Relaxed structures: Cmcm HfGe2(010) on I4/mmm Sr2TiO4(001)

1 cell of HfGe2(010) on 1 of Sr2TiO4(001), with [100] along [010]; the film is strained by +4.0% and +2.7% in the plane and −2.5% along its normal. The learned potential PET-MAD placed the film on the substrate, for up to three pairs of terminations. DFT then relaxed up to 6 Å on each side of the interface, with the rest of the substrate held and the rest of the film rigid, and the same atoms of each slab alone.

The interface (8 Ge, 4 Hf, 12 O, 6 Sr and 3 Ti atoms), relaxed in r2SCAN+rVV10:
33
Lattice="3.8813 0 0 0 3.8813 0 0 0 44.8" pbc="T T F"
O 3.874 3.88 6.885
Sr 1.946 1.946 7.052
Ti 0.002 0.004 8.825
O 1.937 0.001 8.839
O 3.878 1.942 8.837
Sr 1.942 1.944 10.684
O 3.876 0.001 10.838
O 1.941 1.941 13.151
Sr 0 0 13.31
O 1.941 0 15.141
O 0 1.941 15.141
Ti 1.941 1.941 15.141
Sr 0 0 16.972
O 1.941 1.941 17.131
O 0.001 3.88 19.444
Sr 1.941 1.939 19.595
Ti 0.001 3.879 21.35
O 0.001 1.939 21.453
O 1.941 3.879 21.453
Sr 1.942 1.939 23.142
O 0.001 3.879 23.6
Hf 0.002 3.878 25.628
Ge 1.942 1.938 26.117
Ge 1.944 3.876 28.013
Hf 0.003 1.935 28.62
Ge 1.944 1.935 30.765
Ge 0 3.876 30.755
Hf 1.944 3.876 32.894
Ge 0.002 1.935 33.529
Ge 0 3.874 35.455
Hf 1.94 1.933 35.696
Ge 1.938 0.001 37.928
Ge 3.874 1.935 37.994

The strained slab of Cmcm HfGe2(010) alone (8 Ge and 4 Hf atoms), relaxed in r2SCAN+rVV10:
12
Lattice="3.8813 0 0 0 3.8813 0 0 0 25.6" pbc="T T F"
Ge 1.945 1.933 6.579
Hf 0.004 3.874 6.78
Ge 1.943 3.874 8.799
Hf 0.002 1.934 9.535
Ge 1.944 1.933 11.666
Ge 0 3.874 11.655
Hf 1.943 3.875 13.794
Ge 0.002 1.934 14.429
Ge 3.881 3.872 16.356
Hf 1.94 1.932 16.596
Ge 1.938 3.881 18.828
Ge 3.874 1.933 18.894
